Relaxed surfaces of Sc3Zr4B12Hg4 (P-3m1)

Miller indices refer to the conventional cell with roughly a = 3.2 Å, c = 33.6 Å. A slab's termination, or an adsorbate's site, needn't be the most stable one. Unless it was free, the lattice is the bulk crystal's, which may come from another functional.

A (0001) slab (12 B, 4 Hg, 3 Sc and 4 Zr atoms), relaxed in r2SCAN with the first 19 atoms held:
23
Lattice="3.1819 0 0 -1.591 2.7556 0 0 0 45.9585" pbc="T T F"
Sc 0 0 12.472
B 1.591 0.919 14.124
B 0 1.837 14.113
Zr 0 0 15.919
B 1.591 0.919 17.684
B 0 1.837 17.682
Zr 0 0 19.44
B 1.591 0.919 21.227
B 0 1.837 21.226
Sc 0 0 22.979
B 1.591 0.919 24.732
B 0 1.837 24.732
Zr 0 0 26.519
B 1.591 0.919 28.276
B 0 1.837 28.275
Zr 0 0 30.04
B 1.591 0.919 31.846
B 0 1.837 31.835
Sc 0 0 33.486
Hg 0 1.837 7.32
Hg 1.591 0.919 10.019
Hg 0 1.837 35.939
Hg 1.591 0.919 38.638

A (01-13) slab (48 B, 16 Hg, 12 Sc and 16 Zr atoms), relaxed in r2SCAN with the first 36 atoms held:
92
Lattice="3.1819 0 0 -1.591 34.6175 0 0 0 25.7584" pbc="T T F"
B 0 28.377 11.022
Hg 0 20.527 11.061
B 1.591 32.038 11.068
B 0 4.704 11.169
B 1.591 8.391 11.208
Sc 1.591 23.099 11.374
Sc 0 33.959 11.541
Sc 0 10.203 11.708
B 0 24.911 11.875
B 1.591 28.598 11.914
B 0 1.263 12.015
Hg 1.591 12.774 12.022
B 1.591 4.925 12.06
Hg 0 15.47 12.305
Zr 0 30.523 12.386
Zr 0 6.856 12.531
B 1.591 25.141 12.764
B 1.591 1.483 12.907
B 1.591 32.477 12.852
B 1.591 8.818 12.994
Zr 0 27.103 13.227
Zr 0 3.437 13.372
Hg 0 18.489 13.454
Hg 1.591 21.185 13.737
B 1.591 29.035 13.698
B 0 32.696 13.744
B 1.591 5.362 13.845
B 0 9.049 13.884
Sc 0 23.757 14.05
Sc 0 0 14.217
Sc 1.591 10.861 14.384
B 1.591 25.569 14.551
B 0 29.256 14.59
B 1.591 1.921 14.691
B 0 5.583 14.736
Hg 0 13.432 14.697
Hg 1.591 20.086 7.911
B 1.591 31.338 7.876
B 1.591 7.71 8.027
Hg 0 17.425 8.027
Zr 0 25.852 7.975
Zr 0 2.181 8.131
B 0 31.434 8.336
B 0 7.779 8.493
B 1.591 27.564 8.478
B 1.591 3.889 8.625
Sc 0 22.532 8.666
Sc 1.591 33.431 8.922
Sc 1.591 9.715 9.092
Hg 0 12.267 9.175
Hg 1.591 14.866 9.198
B 1.591 24.277 9.247
B 0 27.891 9.217
B 1.591 0.675 9.402
B 0 4.214 9.375
Zr 1.591 29.816 9.696
Zr 1.591 6.158 9.83
B 0 24.53 10.089
B 0 31.844 10.182
B 0 0.88 10.253
B 0 8.181 10.322
Zr 1.591 26.427 10.619
Zr 1.591 2.776 10.771
Hg 1.591 17.835 10.762
Hg 1.591 16.124 14.996
Zr 1.591 31.183 14.988
Zr 1.591 7.533 15.139
B 0 25.779 15.437
B 0 33.079 15.505
B 0 2.116 15.577
B 0 9.429 15.669
Zr 1.591 27.802 15.928
Zr 1.591 4.144 16.062
B 0 29.745 16.383
B 1.591 33.285 16.356
B 0 6.068 16.541
B 1.591 9.682 16.511
Hg 1.591 19.094 16.56
Hg 0 21.693 16.583
Sc 1.591 24.244 16.666
Sc 1.591 0.529 16.836
Sc 0 11.427 17.092
B 1.591 30.071 17.133
B 1.591 6.395 17.281
B 0 26.181 17.265
B 0 2.526 17.423
Zr 0 31.778 17.628
Hg 0 16.535 17.732
B 1.591 26.249 17.732
Zr 0 8.108 17.784
Hg 1.591 13.874 17.848
B 1.591 2.622 17.882

A (10-13) slab (48 B, 16 Hg, 12 Sc and 16 Zr atoms), relaxed in r2SCAN with the first 36 atoms held:
92
Lattice="3.1819 0 0 1.591 34.6175 0 0 0 25.7585" pbc="T T F"
B 3.182 4.265 11.022
B 1.591 0.605 11.068
B 1.591 24.264 11.211
B 3.182 27.938 11.168
Sc 1.591 9.545 11.374
Hg 1.591 17.393 11.413
Sc 1.591 33.301 11.541
Hg 3.182 14.593 11.67
Sc 3.182 22.441 11.708
B 1.591 4.047 11.914
B 3.182 7.722 11.872
B 3.182 31.38 12.015
B 1.591 27.72 12.061
Zr 3.182 2.121 12.387
Zr 3.182 25.787 12.531
B 1.591 7.513 12.767
Hg 3.182 11.678 12.845
B 1.591 0.166 12.852
Hg 3.182 19.65 12.914
B 1.591 31.161 12.907
B 1.591 23.814 12.992
Zr 3.182 5.54 13.227
Zr 3.182 29.206 13.372
B 1.591 3.607 13.698
B 1.591 34.565 13.744
B 1.591 27.28 13.844
B 3.182 23.606 13.886
Sc 3.182 8.887 14.05
Hg 3.182 16.734 14.089
Sc 3.182 32.643 14.217
Hg 1.591 13.935 14.346
Sc 1.591 21.782 14.384
B 1.591 7.064 14.548
B 3.182 3.389 14.59
B 3.182 27.062 14.737
B 1.591 30.722 14.691
Hg 3.182 20.779 7.537
B 1.591 1.306 7.875
Zr 3.182 6.781 7.97
B 1.591 25.001 8.016
Zr 3.182 30.465 8.132
B 3.182 1.209 8.335
Hg 3.182 17.832 8.34
B 1.591 5.066 8.478
B 3.182 24.905 8.482
Sc 3.182 10.036 8.649
B 1.591 28.756 8.627
Hg 1.591 15.132 8.742
Sc 3.182 33.831 8.924
Sc 1.591 22.949 9.022
B 3.182 4.747 9.218
B 1.591 8.33 9.246
B 3.182 28.434 9.377
B 1.591 31.968 9.403
Zr 1.591 2.824 9.698
Hg 1.591 12.344 9.706
Zr 1.591 26.497 9.844
B 3.182 8.112 10.096
B 3.182 0.797 10.182
Hg 1.591 20.218 10.286
B 3.182 24.456 10.312
B 3.182 31.765 10.253
Zr 1.591 6.208 10.62
Zr 1.591 29.869 10.772
Zr 1.591 1.458 14.986
Zr 1.591 25.12 15.139
B 3.182 6.871 15.447
Hg 1.591 11.109 15.472
B 1.591 34.18 15.505
B 3.182 30.53 15.577
B 3.182 23.215 15.662
Zr 1.591 4.83 15.915
Hg 1.591 18.984 16.052
Zr 1.591 28.504 16.06
B 3.182 2.893 16.381
B 3.182 33.977 16.356
B 1.591 22.997 16.513
B 3.182 26.58 16.541
Sc 1.591 8.378 16.737
Sc 1.591 32.113 16.835
Hg 1.591 16.195 17.016
B 1.591 2.572 17.131
Sc 3.182 21.291 17.109
B 3.182 6.422 17.277
B 1.591 26.261 17.281
Hg 3.182 13.495 17.419
B 3.182 30.118 17.423
Zr 3.182 0.862 17.627
B 1.591 6.326 17.743
Zr 3.182 24.546 17.788
B 1.591 30.022 17.884
Hg 3.182 10.548 18.221

A (01-11) slab (48 B, 16 Hg, 12 Sc and 16 Zr atoms), relaxed in r2SCAN with the first 40 atoms held:
92
Lattice="3.1819 0 0 -1.591 33.7287 0 0 0 28.3481" pbc="T T F"
Sc 0 10.922 11.942
B 0 32.357 12.029
Zr 0 7.487 12.224
Hg 1.591 18.601 12.235
B 0 28.826 12.318
Zr 0 3.978 12.512
B 0 25.278 12.609
Hg 1.591 13.411 12.66
Sc 0 0.45 12.801
Hg 0 21.218 12.942
B 1.591 9.351 12.993
Zr 1.591 30.651 13.09
B 1.591 5.803 13.284
Hg 0 16.028 13.367
Zr 1.591 27.142 13.378
B 1.591 2.272 13.573
Sc 1.591 23.707 13.659
B 0 9.437 13.907
B 0 32.507 13.859
B 0 28.975 14.149
B 0 5.88 14.199
B 0 25.417 14.441
B 0 2.347 14.489
Sc 1.591 11.147 14.689
B 1.591 32.582 14.775
Zr 1.591 7.712 14.97
Hg 0 18.826 14.981
B 1.591 29.051 15.064
Zr 1.591 4.203 15.258
Hg 0 13.636 15.406
B 1.591 25.503 15.355
Sc 1.591 0.675 15.547
B 0 9.576 15.739
Hg 1.591 21.443 15.688
Zr 0 30.877 15.836
B 0 6.028 16.03
Hg 1.591 16.253 16.114
Zr 0 27.367 16.124
B 0 2.497 16.32
Sc 0 23.932 16.406
B 1.591 8.943 7.91
B 0 8.958 8.39
B 0 32.168 8.754
B 0 28.493 9.011
Sc 1.591 10.786 9.227
B 1.591 32.213 9.239
Zr 1.591 7.231 9.518
Hg 0 18.574 9.472
B 1.591 28.517 9.515
Hg 0 13.297 9.728
Hg 1.591 21.23 9.757
Zr 1.591 3.751 9.875
Sc 1.591 0.338 10.124
Hg 1.591 15.858 10.19
B 0 9.125 10.252
Zr 0 30.423 10.34
B 0 5.549 10.571
Zr 0 26.875 10.693
B 0 2.1 10.882
Sc 0 23.523 10.913
B 1.591 32.321 11.124
B 1.591 9.195 11.158
B 1.591 28.719 11.406
B 1.591 5.639 11.455
B 1.591 25.16 11.74
B 1.591 2.16 11.766
B 1.591 9.695 16.608
B 1.591 32.694 16.582
B 1.591 6.135 16.942
B 1.591 29.216 16.893
B 1.591 2.534 17.224
B 1.591 25.66 17.19
Sc 0 11.332 17.436
B 0 32.755 17.466
Zr 0 7.979 17.655
B 0 29.305 17.777
Zr 0 4.431 18.008
B 0 25.729 18.096
Sc 0 0.788 18.224
Hg 1.591 18.996 18.158
Zr 1.591 31.103 18.473
Hg 1.591 13.624 18.591
Hg 0 21.558 18.62
B 1.591 6.337 18.833
Zr 1.591 27.624 18.83
Hg 0 16.28 18.876
B 1.591 2.641 19.109
Sc 1.591 24.069 19.121
B 0 6.361 19.337
B 0 2.686 19.594
B 0 25.896 19.958
B 1.591 25.911 20.438

A (10-10) slab (48 B, 16 Hg, 12 Sc and 16 Zr atoms), relaxed in r2SCAN with the first 46 atoms held:
92
Lattice="3.1819 0 0 0 33.6159 0 0 0 26.941" pbc="T T F"
B 1.591 1.753 11.174
B 1.591 5.297 11.174
B 1.591 8.867 11.174
Hg 1.591 15.479 11.174
Hg 1.591 20.687 11.174
B 1.591 24.761 11.174
B 1.591 28.32 11.174
B 1.591 31.863 11.174
Sc 0 0 12.093
Zr 0 3.539 12.093
Zr 0 7.06 12.093
Sc 0 10.507 12.093
Sc 0 23.109 12.093
Zr 0 26.556 12.093
Zr 0 30.077 12.093
B 1.591 1.753 13.011
B 1.591 5.296 13.011
B 1.591 8.855 13.011
Hg 1.591 12.929 13.011
Hg 1.591 18.137 13.011
B 1.591 24.749 13.011
B 1.591 28.319 13.011
B 1.591 31.863 13.011
B 0 1.753 13.93
B 0 5.297 13.93
B 0 8.867 13.93
Hg 0 15.479 13.93
Hg 0 20.687 13.93
B 0 24.761 13.93
B 0 28.32 13.93
B 0 31.863 13.93
Sc 1.591 0 14.848
Zr 1.591 3.539 14.848
Zr 1.591 7.06 14.848
Sc 1.591 10.507 14.848
Sc 1.591 23.109 14.848
Zr 1.591 26.556 14.848
Zr 1.591 30.077 14.848
B 0 1.753 15.767
B 0 5.296 15.767
B 0 8.855 15.767
Hg 0 12.929 15.767
Hg 0 18.137 15.767
B 0 24.749 15.767
B 0 28.319 15.767
B 0 31.863 15.767
Hg 1.591 18.487 7.517
B 1.591 8.877 7.914
B 1.591 28.258 7.851
B 1.591 31.93 7.888
Hg 0 21.043 7.978
B 0 8.853 8.393
B 0 28.24 8.355
B 0 31.939 8.377
Zr 1.591 30.072 9.335
Sc 1.591 0.096 9.403
Zr 1.591 3.53 9.446
Zr 1.591 7.037 9.375
Sc 1.591 10.604 9.379
Sc 1.591 23.154 9.354
Zr 1.591 26.507 9.396
Hg 0 13.071 10.084
Hg 0 18.098 10.223
B 0 1.794 10.303
B 0 5.269 10.285
B 0 8.863 10.262
B 0 24.724 10.302
B 0 28.287 10.256
B 0 31.898 10.268
B 1.591 8.892 16.639
B 1.591 31.822 16.638
B 1.591 1.718 16.673
B 1.591 5.329 16.685
Hg 1.591 15.518 16.718
B 1.591 24.753 16.679
B 1.591 28.347 16.656
Hg 1.591 20.545 16.857
Zr 0 7.109 17.545
Zr 0 30.086 17.495
Sc 0 33.52 17.538
Zr 0 3.544 17.606
Sc 0 10.462 17.587
Sc 0 23.012 17.562
Zr 0 26.578 17.566
B 1.591 24.763 18.548
B 1.591 1.677 18.564
B 1.591 5.376 18.586
Hg 1.591 12.573 18.963
B 0 24.739 19.027
B 0 1.686 19.053
B 0 5.358 19.09
Hg 0 15.129 19.424

A (10-13) slab (48 B, 16 Hg, 12 Sc and 16 Zr atoms), relaxed in r2SCAN with the first 36 atoms held:
92
Lattice="3.1819 0 0 1.591 34.6175 0 0 0 25.7722" pbc="T T F"
B 1.591 3.607 11.029
B 1.591 34.565 11.075
B 3.182 23.606 11.217
B 1.591 27.28 11.175
Sc 3.182 8.887 11.381
Hg 3.182 16.734 11.419
Sc 3.182 32.643 11.548
Hg 1.591 13.935 11.677
Sc 1.591 21.782 11.715
B 3.182 3.389 11.921
B 1.591 7.064 11.879
B 1.591 30.722 12.022
B 3.182 27.062 12.067
Zr 1.591 1.463 12.393
Zr 1.591 25.129 12.538
B 3.182 6.855 12.774
Hg 1.591 11.02 12.852
Hg 1.591 18.992 12.92
B 3.182 30.503 12.914
B 1.591 34.126 12.859
B 3.182 23.156 12.999
Zr 1.591 4.882 13.234
Zr 1.591 28.548 13.379
B 3.182 2.949 13.705
B 3.182 33.907 13.751
B 1.591 22.947 13.893
B 3.182 26.622 13.851
Sc 1.591 8.229 14.057
Hg 1.591 16.076 14.095
Sc 1.591 31.985 14.224
Hg 3.182 13.277 14.353
Sc 3.182 21.124 14.391
B 1.591 2.731 14.597
B 3.182 6.406 14.555
B 1.591 26.404 14.743
B 3.182 30.064 14.697
Hg 1.591 11.956 7.063
B 3.182 0.647 7.882
Zr 1.591 6.129 7.979
B 3.182 24.318 8.012
Zr 1.591 29.806 8.138
B 1.591 0.552 8.343
B 3.182 4.416 8.484
Hg 3.182 14.453 8.488
B 1.591 24.232 8.484
B 3.182 28.098 8.633
Sc 1.591 9.434 8.658
Hg 1.591 17.247 8.66
Sc 1.591 33.174 8.93
Sc 3.182 22.34 9.116
B 1.591 4.094 9.226
B 3.182 7.694 9.242
B 1.591 27.777 9.385
B 3.182 31.31 9.41
Zr 3.182 2.168 9.704
Zr 3.182 25.83 9.839
Hg 3.182 11.662 10.032
B 1.591 7.468 10.097
Hg 3.182 19.6 10.061
B 1.591 0.142 10.189
B 1.591 23.812 10.33
B 1.591 31.107 10.261
Zr 3.182 5.556 10.626
Zr 3.182 29.21 10.779
Zr 3.182 0.801 14.994
Zr 3.182 24.455 15.147
B 1.591 6.199 15.443
B 3.182 33.522 15.511
B 1.591 29.87 15.583
Hg 3.182 10.411 15.712
Hg 3.182 18.349 15.74
B 1.591 22.543 15.675
Zr 3.182 4.181 15.933
Zr 3.182 27.843 16.068
B 1.591 2.234 16.387
B 1.591 33.319 16.363
B 3.182 22.318 16.53
B 1.591 25.917 16.546
Sc 3.182 7.671 16.656
Sc 3.182 31.455 16.842
B 3.182 1.913 17.139
Hg 1.591 12.764 17.112
Sc 1.591 20.578 17.114
B 1.591 5.779 17.288
Hg 3.182 15.558 17.285
B 3.182 25.595 17.289
B 1.591 29.459 17.429
Zr 1.591 0.205 17.634
B 3.182 5.693 17.76
Zr 1.591 23.882 17.794
B 3.182 29.364 17.89
Hg 1.591 18.055 18.709

A (10-11) slab (48 B, 16 Hg, 12 Sc and 16 Zr atoms), relaxed in r2SCAN with the first 48 atoms held:
92
Lattice="3.1819 0 0 1.591 33.7287 0 0 0 29.4304" pbc="T T F"
B 1.591 4.753 11.944
B 1.591 27.85 11.994
B 1.591 8.3 12.235
B 1.591 31.382 12.283
Sc 3.182 22.582 12.484
B 3.182 1.147 12.57
Hg 1.591 12.361 12.567
Zr 3.182 26.017 12.765
B 3.182 4.679 12.859
Hg 1.591 17.551 12.993
Zr 3.182 29.526 13.053
B 3.182 8.237 13.151
Sc 3.182 33.053 13.342
B 1.591 24.141 13.533
Zr 1.591 2.852 13.631
Hg 3.182 14.827 13.691
B 1.591 27.699 13.825
Zr 1.591 6.361 13.919
Hg 3.182 20.017 14.117
B 1.591 31.231 14.114
Sc 1.591 9.796 14.2
B 3.182 0.996 14.401
B 3.182 24.078 14.449
B 3.182 4.527 14.69
B 3.182 27.625 14.74
B 3.182 8.075 14.981
B 3.182 31.156 15.03
Sc 1.591 22.356 15.23
B 1.591 0.921 15.316
Hg 3.182 12.135 15.314
Zr 1.591 25.791 15.512
B 1.591 4.454 15.606
Hg 3.182 17.326 15.739
Zr 1.591 29.301 15.799
B 1.591 8.011 15.897
Sc 1.591 32.828 16.088
B 3.182 23.916 16.279
Zr 3.182 2.627 16.378
Hg 1.591 14.602 16.438
B 3.182 27.474 16.571
Zr 3.182 6.136 16.665
Sc 3.182 9.571 16.947
Hg 1.591 19.792 16.863
B 3.182 31.006 16.861
B 1.591 0.771 17.147
B 1.591 23.852 17.196
B 1.591 4.302 17.437
B 1.591 27.4 17.487
Hg 1.591 18.413 7.609
Hg 3.182 20.946 8.139
B 1.591 28.063 8.678
B 1.591 31.718 9.013
B 3.182 28.005 9.18
B 3.182 31.686 9.502
Sc 1.591 22.903 9.728
B 3.182 8.496 9.882
Zr 1.591 26.194 10.077
Hg 3.182 17.706 10.243
Zr 1.591 29.749 10.304
B 1.591 8.442 10.367
Sc 1.591 33.37 10.669
B 3.182 24.351 10.844
Zr 3.182 3.061 10.992
B 3.182 27.895 11.076
Zr 3.182 6.562 11.205
Hg 1.591 20.303 11.178
B 3.182 31.492 11.383
Sc 3.182 10.085 11.489
B 1.591 1.26 11.705
B 1.591 24.304 11.723
B 1.591 7.848 17.708
B 1.591 30.892 17.725
Sc 3.182 22.068 17.942
B 3.182 0.661 18.047
Zr 3.182 25.591 18.225
Hg 1.591 11.85 18.252
B 3.182 4.258 18.354
Zr 3.182 29.091 18.439
B 3.182 7.802 18.586
Sc 3.182 32.511 18.761
Zr 1.591 2.404 19.127
B 1.591 23.711 19.063
Hg 3.182 14.447 19.187
Zr 1.591 5.959 19.353
B 3.182 23.656 19.548
Sc 1.591 9.25 19.702
B 3.182 0.467 19.929
B 3.182 4.148 20.25
B 1.591 0.435 20.418
B 1.591 4.09 20.753
Hg 3.182 11.207 21.291
Hg 1.591 13.739 21.821

A (01-12) slab (48 B, 16 Hg, 12 Sc and 16 Zr atoms), relaxed in r2SCAN with the first 54 atoms held:
92
Lattice="3.1819 0 0 0 34.0647 0 0 0 29.6491" pbc="T T F"
Sc 0 11.26 11.765
Hg 0 21.603 11.931
Zr 1.591 27.543 11.888
B 0 32.929 11.936
B 1.591 2.473 12.275
Zr 0 7.859 12.323
Hg 1.591 13.799 12.28
Sc 1.591 24.142 12.445
B 0 29.432 12.509
Hg 0 16.464 12.773
B 1.591 33.078 12.842
Zr 0 4.384 12.892
B 1.591 9.779 12.939
B 0 25.909 13.086
B 1.591 29.582 13.415
Sc 0 0.892 13.465
B 1.591 6.266 13.515
B 0 9.939 13.843
B 1.591 26.069 13.991
Zr 0 31.464 14.037
B 1.591 2.77 14.088
Hg 0 19.384 14.156
B 0 6.416 14.421
Sc 1.591 11.706 14.484
Zr 0 27.989 14.607
Hg 1.591 22.049 14.65
B 1.591 33.375 14.655
B 0 2.919 14.994
Zr 1.591 8.305 15.042
Hg 0 14.245 14.999
Sc 0 24.588 15.165
B 1.591 29.878 15.228
Hg 1.591 16.91 15.493
Zr 1.591 4.83 15.612
B 0 33.524 15.561
B 0 10.225 15.658
B 1.591 26.355 15.806
B 0 30.028 16.135
Sc 1.591 1.337 16.184
B 0 6.712 16.234
B 1.591 10.384 16.563
B 0 26.515 16.71
B 0 3.216 16.807
Zr 1.591 31.909 16.757
Hg 1.591 19.83 16.876
B 1.591 6.862 17.14
Sc 0 12.152 17.204
Zr 1.591 28.435 17.326
Hg 0 22.495 17.37
B 0 33.821 17.374
B 1.591 3.364 17.713
Hg 1.591 14.691 17.718
Zr 0 8.751 17.761
Sc 1.591 25.034 17.884
B 1.591 8.963 7.906
B 0 9.017 8.382
Sc 1.591 10.906 9.068
Hg 0 13.464 9.338
Zr 1.591 7.385 9.648
B 1.591 32.615 9.58
Hg 1.591 16.095 9.867
B 1.591 29.025 10.107
B 0 32.701 10.064
B 0 9.333 10.225
Zr 1.591 3.94 10.281
B 0 29.081 10.621
Sc 1.591 0.547 10.797
B 0 5.793 10.83
B 1.591 9.472 11.122
Hg 1.591 18.962 11.177
Zr 1.591 31.02 11.312
B 0 2.369 11.41
B 1.591 5.952 11.705
B 0 30.342 17.944
B 1.591 33.925 18.239
Zr 0 5.274 18.337
Hg 0 17.332 18.472
B 0 26.822 18.527
B 1.591 30.5 18.82
Sc 0 1.682 18.852
B 1.591 7.213 19.028
B 1.591 26.961 19.424
Zr 0 32.354 19.368
B 0 7.269 19.542
B 1.591 3.593 19.585
Hg 0 20.198 19.782
Zr 0 28.909 20.001
B 0 3.678 20.069
Hg 1.591 22.83 20.311
Sc 0 25.387 20.581
B 1.591 27.277 21.267
B 0 27.33 21.743

A (10-12) slab (48 B, 16 Hg, 12 Sc and 16 Zr atoms), relaxed in r2SCAN with the first 34 atoms held:
92
Lattice="3.1819 0 0 0 34.0647 0 0 0 25.7753" pbc="T T F"
B 0 8.144 10.859
Hg 0 20.117 10.96
B 1.591 4.484 11.189
Sc 0 33.173 11.239
B 1.591 27.797 11.288
Hg 0 12.164 11.518
B 0 24.137 11.619
Zr 0 2.601 11.811
B 1.591 8.007 11.767
B 1.591 31.295 11.862
B 0 27.65 12.195
Sc 1.591 22.359 12.258
B 1.591 0.689 12.429
Zr 0 6.076 12.381
Hg 0 17.303 12.36
Hg 1.591 14.532 12.837
Zr 1.591 25.76 12.816
B 0 31.146 12.768
Sc 0 9.477 12.939
B 1.591 4.186 13.002
B 0 0.541 13.335
B 0 23.829 13.43
Zr 1.591 29.235 13.385
B 1.591 7.698 13.578
Hg 1.591 19.671 13.679
B 0 4.038 13.909
B 0 27.351 14.008
Sc 1.591 32.727 13.958
Hg 1.591 11.719 14.237
B 1.591 23.691 14.338
Zr 1.591 2.155 14.531
B 0 7.561 14.486
B 0 30.849 14.581
B 1.591 27.204 14.914
Sc 0 10.053 7.337
B 1.591 5.022 7.924
Zr 1.591 30.102 8.05
B 0 1.271 8.12
Hg 1.591 20.425 8.151
B 1.591 8.747 8.333
Hg 1.591 12.448 8.309
B 0 4.92 8.391
B 0 24.654 8.366
Sc 1.591 33.609 8.463
B 0 28.42 8.688
B 1.591 24.585 8.843
Zr 1.591 2.897 8.999
B 0 8.515 9.111
B 0 31.687 9.19
Hg 1.591 17.562 9.441
Sc 0 22.689 9.526
B 1.591 28.165 9.456
Hg 0 14.792 9.618
Zr 1.591 6.598 9.658
B 0 1.048 9.794
Zr 0 26.269 10.08
B 1.591 31.569 10.05
B 0 4.609 10.255
Sc 1.591 9.987 10.306
B 1.591 0.95 10.663
B 1.591 24.265 10.707
Zr 0 29.705 10.734
Zr 1.591 5.604 15.04
Sc 0 21.884 15.041
B 0 0.28 15.113
Hg 1.591 17.026 15.377
Zr 0 25.297 15.47
B 1.591 30.73 15.492
Hg 0 14.22 15.553
B 0 3.757 15.736
Sc 1.591 8.985 15.778
B 1.591 0.13 15.977
Zr 0 28.726 16.101
B 1.591 23.443 16.152
B 0 7.17 16.301
B 1.591 3.609 16.608
B 1.591 26.863 16.747
Sc 0 32.424 16.743
Hg 0 19.253 16.977
B 0 23.304 17.022
B 1.591 6.896 17.072
Hg 0 11.188 17.23
Zr 0 1.707 17.286
B 1.591 30.413 17.363
B 0 26.609 17.512
B 1.591 0.038 17.665
Zr 0 5.236 17.728
Sc 1.591 21.654 17.775
B 0 30.321 17.831
Zr 1.591 24.947 18.165
Hg 1.591 13.689 18.364
Hg 0 16.549 18.411
